Relaxed surfaces of Ti5In2O2 (Imma)

Miller indices refer to the conventional cell with roughly a = 5.9 Å, b = 16.3 Å, c = 5.9 Å. A slab's termination, or an adsorbate's site, needn't be the most stable one. Unless it was free, the lattice is the bulk crystal's, which may come from another functional.

A (010) slab (16 In, 16 O and 40 Ti atoms), relaxed in r2SCAN with the first 36 atoms held:
72
Lattice="6.029 0 0 -0.002 11.8745 0 0 0 28.7434" pbc="T T F"
O 0 0 11.344
Ti 4.528 1.497 11.287
O 3.014 2.969 11.344
Ti 4.529 4.439 11.285
O -0.001 5.937 11.344
Ti 4.527 7.435 11.287
O 3.013 8.906 11.344
Ti 4.528 10.376 11.285
Ti 1.499 1.498 11.404
Ti 1.5 4.44 11.401
Ti 1.498 7.436 11.404
Ti 1.499 10.377 11.401
Ti 0.071 0.001 13.398
In 0 2.968 13.407
Ti 2.954 2.967 13.396
Ti 0.07 5.938 13.398
In 3.021 5.935 13.397
In -0.001 8.906 13.407
Ti 2.953 8.905 13.396
In 3.02 11.872 13.397
Ti 4.525 1.482 15.338
O 3.09 2.966 15.337
Ti 4.525 4.451 15.338
O 5.96 5.935 15.339
Ti 4.524 7.419 15.338
O 3.089 8.903 15.337
Ti 4.524 10.388 15.338
O 5.959 11.873 15.339
In 0 2.966 17.278
Ti 2.95 2.963 17.277
Ti 0.067 5.934 17.28
In 3.02 5.933 17.269
In -0.001 8.904 17.278
Ti 2.949 8.901 17.277
Ti 0.066 11.871 17.28
In 3.019 11.87 17.269
O 0.373 0 7.275
O 2.64 2.969 7.275
O 0.372 5.937 7.275
O 2.639 8.906 7.275
Ti 1.511 1.482 7.666
Ti 1.511 4.456 7.666
Ti 1.51 7.419 7.666
Ti 1.51 10.393 7.666
Ti 5.884 0.001 9.304
Ti 3.158 2.968 9.304
In 6.006 2.968 9.344
Ti 5.883 5.938 9.304
Ti 3.157 8.905 9.304
In 6.005 8.906 9.344
In 3.035 0.001 9.362
In 3.034 5.938 9.362
Ti 1.511 1.471 19.303
O 3.019 2.974 19.306
Ti 1.514 4.468 19.323
O 6.016 5.928 19.307
Ti 1.51 7.408 19.303
O 3.017 8.912 19.306
Ti 1.513 10.405 19.323
O 6.015 11.865 19.307
Ti 4.522 1.48 19.438
Ti 4.525 4.445 19.44
Ti 4.521 7.417 19.438
Ti 4.524 10.382 19.44
Ti 3.201 2.973 21.334
Ti 5.843 5.935 21.336
Ti 3.2 8.91 21.334
Ti 5.842 11.872 21.336
In 2.913 0.005 21.489
In 0.106 2.962 21.492
In 2.912 5.942 21.489
In 0.105 8.899 21.492

A (101) slab (24 In, 24 O and 60 Ti atoms), relaxed in r2SCAN with the first 36 atoms held:
108
Lattice="9.0344 0 0 1.1238 14.9624 0 0 0 25.3297" pbc="T T F"
Ti 0.045 0.043 11.589
In 6.219 0.934 11.581
In 0.808 2.865 11.588
Ti 6.983 3.756 11.58
In 4.231 4.675 11.585
Ti 1.536 5.64 11.585
In 7.876 6.604 11.584
Ti 5.124 7.524 11.589
In 2.264 8.415 11.581
In 5.887 10.346 11.588
Ti 3.027 11.237 11.58
In 9.31 12.157 11.585
Ti 6.615 13.121 11.585
In 3.921 14.085 11.584
Ti 5.235 2.794 13.65
O 1.546 5.624 13.649
Ti 1.28 10.275 13.65
O 6.625 13.105 13.649
O 9.005 0.058 13.7
Ti 1.804 0.98 13.656
Ti 7.968 1.897 13.713
O 3.474 1.973 13.75
Ti 2.51 3.798 13.7
O 7.027 3.798 13.7
Ti 8.82 4.803 13.75
Ti 6.087 5.7 13.686
Ti 3.216 6.617 13.743
O 5.05 7.539 13.7
Ti 6.883 8.461 13.656
Ti 4.013 9.378 13.713
O 8.553 9.454 13.75
O 3.072 11.28 13.7
Ti 7.589 11.28 13.7
Ti 4.864 12.284 13.75
Ti 2.131 13.181 13.686
Ti 8.295 14.098 13.743
In 6.278 0.827 7.256
In 0.965 2.939 7.325
In 7.852 6.477 7.293
In 2.323 8.308 7.256
In 6.044 10.42 7.325
In 3.896 13.958 7.293
Ti 3.594 1.742 7.356
Ti 7.163 3.569 7.441
In 4.176 4.615 7.387
Ti 8.674 9.223 7.356
Ti 3.207 11.05 7.441
In 9.255 12.096 7.387
Ti 0.044 0.087 7.457
Ti 5.123 7.569 7.457
O 3.572 1.8 9.402
Ti 8.09 1.906 9.402
Ti 8.886 4.677 9.419
Ti 3.278 6.474 9.409
Ti 0.583 7.475 9.408
O 8.651 9.281 9.402
Ti 4.134 9.388 9.402
Ti 4.931 12.159 9.419
Ti 8.357 13.955 9.409
Ti 5.662 14.956 9.408
O 9.016 0.004 9.511
Ti 1.804 0.994 9.49
Ti 5.237 2.807 9.489
O 7.062 3.757 9.493
Ti 6.017 5.587 9.475
O 1.523 5.656 9.525
O 5.061 7.485 9.511
Ti 6.883 8.475 9.49
Ti 1.282 10.288 9.489
O 3.106 11.238 9.493
Ti 2.062 13.068 9.475
O 6.602 13.137 9.525
Ti 8.927 0.074 15.821
In 6.173 0.983 15.797
Ti 3.502 1.985 15.823
In 0.774 2.922 15.81
Ti 7.027 3.825 15.849
In 4.218 4.749 15.809
In 7.841 6.659 15.801
Ti 4.972 7.555 15.821
In 2.218 8.464 15.797
Ti 8.581 9.466 15.823
In 5.853 10.404 15.81
Ti 3.072 11.306 15.849
In 9.297 12.23 15.809
In 3.886 14.14 15.801
Ti 4.46 0.14 17.848
Ti 1.696 1.105 17.774
Ti 7.949 1.994 17.784
Ti 8.886 4.773 17.796
Ti 6.011 5.73 17.821
Ti 3.212 6.589 17.803
Ti 9.539 7.622 17.848
Ti 6.775 8.587 17.774
Ti 3.994 9.475 17.784
Ti 4.931 12.254 17.796
Ti 2.055 13.211 17.821
Ti 8.291 14.07 17.803
Ti 5.194 3.005 17.881
Ti 1.238 10.487 17.881
O 8.928 0.121 18.045
O 3.507 1.93 17.987
O 4.973 7.602 18.045
O 8.586 9.411 17.987
O 7.05 3.89 18.066
O 3.095 11.371 18.066
O 1.398 5.915 18.22
O 6.477 13.396 18.22
